Relaxed surfaces of HgCa2Br6 (R-3)

Miller indices refer to the conventional cell with roughly a = 7.2 Å, c = 19.0 Å. A slab's termination, or an adsorbate's site, needn't be the most stable one. Unless it was free, the lattice is the bulk crystal's, which may come from another functional.

A (0001) slab (12 Br, 4 Ca and 2 Hg atoms), relaxed in r2SCAN+rVV10:
18
Lattice="7.1861 0 0 -3.5931 6.2234 0 0 0 24.5565" pbc="T T F"
Br -1.168 2.04 7.537
Br 2.41 4.192 7.537
Br -1.243 6.215 7.537
Hg 0 0 9.132
Ca 3.593 2.074 9.114
Ca 0 4.149 9.142
Br 4.834 0.01 10.722
Br 1.185 2.032 10.722
Br 4.76 4.181 10.722
Br -1.185 2.117 13.835
Br 2.352 4.139 13.835
Br -1.167 6.191 13.835
Ca 0 0 15.414
Ca 3.593 2.074 15.442
Hg 0 4.149 15.424
Br 1.168 2.109 17.02
Br -2.35 4.158 17.02
Br 1.183 6.18 17.02

A (10-17) slab (30 Br, 10 Ca and 5 Hg atoms), relaxed in r2SCAN+rVV10 with the first 21 atoms held:
45
Lattice="7.1861 0 0 -3.5931 15.8367 0 0 0 29.57" pbc="T T F"
Br 2.419 3.177 12.127
Ca 0 7.616 12.285
Br -2.37 12.043 12.477
Br 5.963 5.076 12.953
Ca 3.593 9.504 13.145
Br 1.174 13.943 13.303
Br 2.397 6.941 13.765
Hg 0 11.413 13.957
Br 1.196 0.048 14.148
Br -1.174 8.883 14.61
Ca 3.593 13.322 14.768
Br 4.816 1.913 14.96
Br 2.37 10.782 15.437
Ca 0 15.21 15.628
Br 1.174 3.812 15.787
Br -1.196 12.647 16.248
Hg 0 1.283 16.44
Br 4.789 5.754 16.632
Br 2.419 14.589 17.093
Ca 3.593 3.192 17.252
Br 1.223 7.619 17.443
Br 5.147 0.249 7.803
Br 1.295 2.645 8.347
Hg 0.043 0.168 9.2
Br 4.774 4.412 9.209
Ca 3.619 1.801 9.824
Br 1.276 6.367 10.028
Br -1.458 15.12 10.261
Ca 0.02 3.835 10.647
Br 4.752 8.188 10.838
Br 5.943 1.375 11.463
Hg 3.606 5.654 11.509
Br 1.174 10.207 11.693
Br 2.346 0.649 17.904
Ca -0.006 5.097 18.11
Br 4.759 9.474 18.153
Br 6.004 2.508 18.705
Hg 3.549 6.965 18.866
Br 1.282 11.495 19.231
Br 2.404 4.451 19.567
Ca -0.038 9.031 19.741
Br -1.301 6.425 20.334
Ca 3.551 10.556 20.444
Br 2.32 8.139 21.193
Br -1.343 10.321 21.918

A (01-15) slab (24 Br, 8 Ca and 4 Hg atoms), relaxed in r2SCAN+rVV10 with the first 17 atoms held:
36
Lattice="7.1861 0 0 3.5931 12.1457 0 0 0 29.6481" pbc="T T F"
Hg 7.186 9.864 12.115
Br 4.789 0.303 12.424
Br 2.419 5.471 12.908
Ca 3.593 8.102 13.209
Br 4.816 10.712 13.482
Br 5.963 3.702 13.986
Ca 7.186 6.312 14.259
Br 8.36 8.943 14.56
Br 2.397 1.965 15.044
Hg 3.593 4.549 15.353
Br 4.789 7.134 15.662
Br 6.012 0.156 16.146
Ca 7.186 2.787 16.448
Br 8.409 5.397 16.72
Br 5.963 10.533 17.224
Ca 3.593 0.997 17.497
Br 4.767 3.628 17.798
Br 2.055 2.62 7.751
Br 5.89 0.338 8.6
Hg 7.153 2.905 9.113
Br 6.026 10.84 9.698
Ca 3.581 1.374 9.98
Br 5.061 3.936 10.032
Br 9.526 8.994 10.768
Ca 3.578 11.602 11.03
Br 1.236 2.006 11.521
Br 6.007 7.308 11.806
Br 9.593 8.826 18.155
Hg 3.637 11.399 18.527
Br 1.206 1.838 18.892
Br 5.931 6.972 19.507
Ca 7.229 9.489 19.704
Br 4.893 0.008 19.899
Ca 3.637 8.044 20.552
Br 4.85 10.548 20.998
Br 8.554 8.493 22.016

A (0001) slab (18 Br, 6 Ca and 3 Hg atoms), relaxed in r2SCAN+rVV10 with the first 9 atoms held:
27
Lattice="7.1861 0 0 -3.5931 6.2234 0 0 0 30.8759" pbc="T T F"
Br -1.196 2.103 13.829
Br 2.37 4.136 13.829
Br -1.174 6.208 13.829
Ca 0 0 15.42
Hg 0 4.149 15.438
Ca 3.593 2.074 15.456
Br 1.174 2.09 17.046
Br -2.37 4.161 17.046
Br 1.196 6.195 17.046
Br -1.168 2.04 7.537
Br 2.41 4.192 7.537
Br -1.243 6.215 7.537
Hg 0 0 9.132
Ca 3.593 2.074 9.114
Ca 0 4.149 9.142
Br 4.834 0.01 10.722
Br 1.185 2.032 10.722
Br 4.76 4.181 10.722
Br 2.408 0.042 20.154
Br 5.945 2.064 20.154
Br 2.426 4.117 20.154
Hg 3.593 2.074 21.744
Ca 0 4.149 21.734
Ca 0 0 21.762
Br 4.761 0.035 23.339
Br 1.243 2.083 23.339
Br 4.776 4.106 23.339
